Relaxed surfaces of La2CuAlO6 (R32)

Miller indices refer to the conventional cell with roughly a = 5.4 Å, c = 26.2 Å. A slab's termination, or an adsorbate's site, needn't be the most stable one. Unless it was free, the lattice is the bulk crystal's, which may come from another functional.

A (01-18) slab (8 Al, 8 Cu, 16 La and 48 O atoms), relaxed in r2SCAN+U with the first 32 atoms held:
80
Lattice="5.4393 0 0 0 15.3272 0 0 0 26.2552" pbc="T T F"
Cu 0 1.809 11.748
Al 0 13.3 11.742
O 0.252 3.746 11.778
La 2.72 3.746 11.778
Cu 0 5.683 11.808
La 2.72 7.56 11.753
O 5.173 7.631 11.786
Al 0 9.518 11.814
O 0.23 11.409 11.778
La 2.72 11.409 11.778
O 5.173 15.187 11.77
La 2.72 15.258 11.803
O 3.953 1.994 13.003
O 1.527 5.841 13.037
O 3.965 9.642 13.014
O 1.459 13.495 12.954
O 1.245 9.316 13.242
O 4.247 13.117 13.218
O 1.234 1.637 13.253
O 4.178 5.463 13.302
Al 2.72 9.439 14.441
Cu 2.72 13.275 14.447
Cu 2.72 1.822 14.507
La 0 3.7 14.452
O 2.453 3.77 14.485
Al 2.72 5.658 14.513
La 0 7.549 14.477
O 2.949 7.549 14.477
O 2.453 11.327 14.47
La 0 11.398 14.502
La 0 15.212 14.477
O 2.972 15.212 14.477
O 4.39 5.674 8.028
O 1.085 9.466 8.047
O 1.006 1.819 8.102
O 4.445 13.321 8.111
O 2.622 3.724 9.031
Cu 2.822 5.684 8.984
Cu 2.621 9.573 9.041
La 0.066 11.472 9.036
O 2.79 15.25 9.037
La 5.419 15.29 9.029
Al 2.49 1.814 9.13
La 5.425 3.803 9.05
O 2.905 7.612 9.142
La 5.407 7.63 9.114
O 2.516 11.556 9.054
Al 2.958 13.379 9.172
O 4.179 1.928 10.043
O 1.24 5.782 10.065
O 4.21 9.696 10.161
O 1.24 13.469 10.209
O 1.594 1.729 10.69
O 3.953 5.523 10.683
O 1.441 9.349 10.703
O 3.933 13.208 10.673
O 4.313 1.902 15.565
O 1.213 5.75 15.582
O 4.161 9.609 15.552
O 1.234 13.435 15.572
O 3.959 5.489 16.047
O 1.49 9.262 16.094
O 1.459 1.703 16.213
O 3.96 13.176 16.19
Al 5.21 1.817 17.126
Al 0.238 5.579 17.083
O 0.186 11.346 17.113
La 2.688 11.328 17.141
O 0.071 3.707 17.217
La 2.699 3.668 17.227
O 5.235 7.402 17.201
La 2.785 7.486 17.219
Cu 5.34 9.385 17.215
La 2.705 15.155 17.205
O 5.341 15.234 17.225
Cu 0.102 13.274 17.272
O 1.724 5.637 18.144
O 3.725 1.812 18.153
O 3.805 9.493 18.208
O 1.67 13.284 18.227

A (11-20) slab (8 Al, 8 Cu, 16 La and 48 O atoms), relaxed in r2SCAN+U with the first 32 atoms held:
80
Lattice="9.3272 0 0 -3.172 8.871 0 0 0 26.3046" pbc="T T F"
O 6.154 2.243 11.534
O 0.001 6.628 11.534
La 4.664 0 11.8
Cu 7.73 1.097 11.8
La 1.51 2.208 11.8
Al 4.599 3.312 11.8
La -1.586 4.436 11.8
Al 1.557 5.559 11.8
La 4.645 6.663 11.8
Cu -1.575 7.774 11.8
O 3.078 4.436 12.03
O 0 0 12.052
O 3.938 2.03 13.045
O -0.866 2.423 13.034
O -2.306 6.448 13.034
O 2.218 6.841 13.045
O 6.89 0.186 13.328
O 5.459 4.187 13.259
O 0.696 4.684 13.259
O -0.734 8.685 13.328
O 1.587 2.193 14.253
O 4.568 6.678 14.253
La 0 0 14.52
Al 3.143 1.124 14.52
La 6.231 2.228 14.52
Cu 0.011 3.339 14.52
La 3.078 4.436 14.52
Cu 6.144 5.532 14.52
La -0.076 6.643 14.52
Al 3.013 7.747 14.52
O 4.664 0 14.75
O -1.586 4.436 14.772
O 5.201 4.07 8.047
O 0.954 4.8 8.047
O 7.138 0.313 8.126
O -0.983 8.557 8.126
O 1.639 2.175 8.829
O 4.515 6.695 8.829
La 0 0 8.961
La 3.077 4.435 8.983
La 6.257 2.244 9.081
Cu 0.145 3.435 9.085
Cu 6.01 5.435 9.085
La -0.102 6.626 9.081
O 4.664 0 9.184
Al 3.003 0.937 9.178
O -1.586 4.435 9.236
Al 3.152 7.934 9.178
O 8.597 2.004 10.188
O 3.86 2.384 10.203
O 2.295 6.487 10.203
O -2.442 6.866 10.188
O 2.376 0.27 10.719
O 0.779 4.227 10.727
O 5.376 4.644 10.727
O 3.779 8.6 10.719
O 8.566 2.036 15.624
O 3.853 2.419 15.612
O 2.303 6.451 15.612
O -2.413 6.835 15.627
O 2.352 0.17 16.12
O 3.8 8.699 16.122
O 0.792 4.275 16.242
O 5.362 4.594 16.239
O 6.122 2.285 17.125
O 0.033 6.587 17.122
Al 4.421 3.169 17.155
La 7.741 4.431 17.209
Al 1.733 5.699 17.154
O 9.325 0 17.311
Cu 7.772 1.187 17.271
La 1.474 2.16 17.317
La 4.677 6.708 17.317
Cu -1.62 7.679 17.268
La 1.49 8.87 17.285
O 3.077 4.434 17.397
O 3.643 1.903 18.205
O 2.51 6.965 18.205
O -0.719 2.465 18.285
O 6.872 6.402 18.283

A (10-11) slab (6 Al, 6 Cu, 12 La and 36 O atoms, net moment 1.9 μB), relaxed in r2SCAN+U with the first 23 atoms held:
60
Lattice="5.4393 0 0 -2.7196 8.9219 0 0 0 29.3362" pbc="T T F"
O 1.234 0.376 12.242
La 0 4.875 12.457
O 2.949 4.875 12.457
O 3.953 0.453 12.672
Cu 0 1.669 13.03
O 1.527 2.851 13.402
La 2.72 7.343 13.611
O -0.267 7.284 13.662
O 4.178 2.933 13.857
Al 2.72 4.114 14.188
O 1.245 5.255 14.58
O 0.252 0.829 14.776
La 2.72 0.829 14.776
O -1.475 5.325 14.971
Al 0 6.466 15.363
O 1.459 7.647 15.695
La 0 3.237 15.94
O 2.453 3.296 15.889
O -1.192 7.728 16.149
Cu 2.72 8.91 16.521
O 3.953 1.205 16.879
O 0.23 5.704 17.094
La 2.72 5.704 17.094
O 0.203 4.398 7.951
La 2.531 4.098 8.094
O -1.088 8.44 8.142
Cu 2.761 0.868 8.486
O 4.044 2.187 8.622
O 2.421 6.365 8.971
O 1.371 2.167 9.142
La -0.02 6.502 9.061
Al -0.09 3.292 9.478
La 0.143 0.026 10.026
O 3.953 4.451 10.027
O 3.183 0.017 10.141
O 1.279 4.423 10.386
Al 2.688 5.666 10.749
O -1.325 6.895 11.047
O -0.296 2.404 11.181
La 2.723 2.416 11.334
O 1.453 6.836 11.521
Cu 0.018 8.092 11.895
O 1.241 1.257 17.357
Cu 2.74 2.499 17.65
O 4.181 3.775 17.958
O 2.427 8.039 18.194
La -0.003 8.139 18.257
O 1.451 3.739 18.457
Al 0.015 4.941 18.945
O -1.462 6.086 19.288
O 3.026 1.782 19.414
La 0.127 1.671 19.566
O 1.402 6.049 19.638
Al 2.695 7.369 19.843
O -1.344 8.504 20.218
O -0.333 3.858 20.432
La 2.807 4.064 20.417
O 1.609 8.55 20.718
Cu 2.765 0.427 21.183
O 1.906 2.019 21.495

A (10-10) slab (14 Al, 14 Cu, 28 La and 84 O atoms), relaxed in r2SCAN+U:
140
Lattice="5.4393 0 0 0 26.3478 0 0 0 26.2334" pbc="T T F"
O 3.078 19.658 7.514
O 2.115 13.047 7.693
O 1.797 26.199 7.804
O 3.726 6.414 7.865
La 2.676 10.986 8.366
La 2.668 17.637 8.36
Cu 2.805 1.168 8.507
La 2.733 4.401 8.507
Cu 2.673 7.706 8.54
O 5.029 11.306 8.539
O 0.291 17.853 8.516
La 2.773 24.188 8.481
O 0.464 4.609 8.613
Al 2.687 20.889 8.633
O 5.04 24.317 8.582
Al 2.736 14.29 8.688
O 4.076 15.407 8.66
O 1.27 8.9 8.79
O 1.374 22.042 8.847
O 4.195 2.349 8.91
O 4.05 21.811 9.298
O 1.482 2.169 9.448
O 3.937 8.85 9.41
O 1.452 15.295 9.37
La 0.179 0.015 9.809
La 5.33 6.658 9.808
Cu 5.383 16.449 9.839
Al 0.005 22.996 9.824
Al 0.042 3.372 9.919
Cu 5.431 9.98 9.913
La 0.084 13.175 9.936
La 5.351 19.692 10
O 2.326 19.798 10.017
O 3.145 26.267 9.986
O 2.316 6.554 10.059
O 3.094 13.29 10.149
O 4.042 4.49 10.549
O 1.545 11.13 10.48
O 3.9 17.585 10.491
O 1.416 24.163 10.493
O 1.39 4.275 11.041
O 1.197 17.482 11.004
O 4.127 23.915 11.01
O 4.176 10.96 11.092
O 0.275 21.898 11.448
O 5.166 2.241 11.464
O 0.339 8.795 11.52
O 5.089 15.283 11.535
La 2.778 2.171 11.56
Al 2.759 5.444 11.588
La 2.737 8.804 11.576
Al 2.762 12.121 11.584
La 2.684 15.434 11.602
Cu 2.645 18.67 11.56
La 2.697 21.978 11.578
Cu 2.761 25.196 11.557
O 1.305 0.063 12.05
O 4.156 6.65 12.039
O 4.145 19.821 12.139
O 1.296 13.21 12.187
O 1.524 6.475 12.596
O 4.018 13.079 12.634
O 1.332 19.691 12.603
O 4.032 26.277 12.562
Cu 0.04 1.131 13.115
La 0.082 4.39 13.118
O 3.095 4.39 13.118
Cu 0.04 7.649 13.121
O 2.402 10.978 13.064
Al 5.412 14.224 13.118
O 2.957 17.564 13.117
La 5.401 17.564 13.116
Al 5.413 20.903 13.116
La 5.432 24.194 13.062
La 5.432 10.933 13.174
O 2.402 24.15 13.171
O 1.524 2.304 13.64
O 1.331 15.437 13.631
O 4.018 22.048 13.6
O 4.032 8.851 13.674
O 1.296 21.917 14.048
O 4.145 15.307 14.095
O 4.156 2.13 14.198
O 1.305 8.717 14.185
Al 2.759 3.335 14.648
La 2.684 19.693 14.632
La 2.778 6.609 14.676
Cu 2.761 9.932 14.678
La 2.697 13.15 14.656
Cu 2.645 16.458 14.673
O 5.089 19.845 14.699
Al 2.762 23.006 14.65
O 0.338 26.332 14.716
La 2.736 26.323 14.66
O 5.166 6.539 14.773
O 0.275 13.23 14.787
O 4.176 24.167 15.144
O 1.39 4.504 15.195
O 4.126 11.213 15.225
O 1.197 17.645 15.229
O 4.042 4.29 15.687
O 1.415 10.964 15.741
O 3.9 17.543 15.742
O 1.545 23.997 15.755
O 3.094 21.837 16.085
O 2.316 2.225 16.177
O 3.145 8.86 16.249
O 2.327 15.33 16.217
La 5.352 15.436 16.233
Al 0.042 5.408 16.317
La 0.084 21.952 16.299
Cu 5.431 25.147 16.322
La 5.33 2.121 16.428
La 0.179 8.765 16.426
Al 0.005 12.132 16.411
Cu 5.383 18.678 16.394
O 1.482 6.611 16.788
O 3.938 26.277 16.825
O 4.05 13.317 16.937
O 1.452 19.831 16.864
O 4.195 6.431 17.326
O 1.374 13.085 17.387
O 1.271 26.227 17.446
Al 2.736 20.837 17.546
O 0.464 4.171 17.623
Al 2.687 14.239 17.602
O 4.076 19.721 17.574
Cu 2.674 1.073 17.696
La 2.733 4.379 17.729
Cu 2.805 7.612 17.729
O 5.04 10.811 17.653
O 0.291 17.274 17.717
O 5.03 23.821 17.697
La 2.773 10.939 17.754
La 2.667 17.49 17.874
La 2.676 24.141 17.869
O 3.726 2.365 18.371
O 1.798 8.929 18.431
O 2.115 22.079 18.541
O 3.076 15.47 18.721
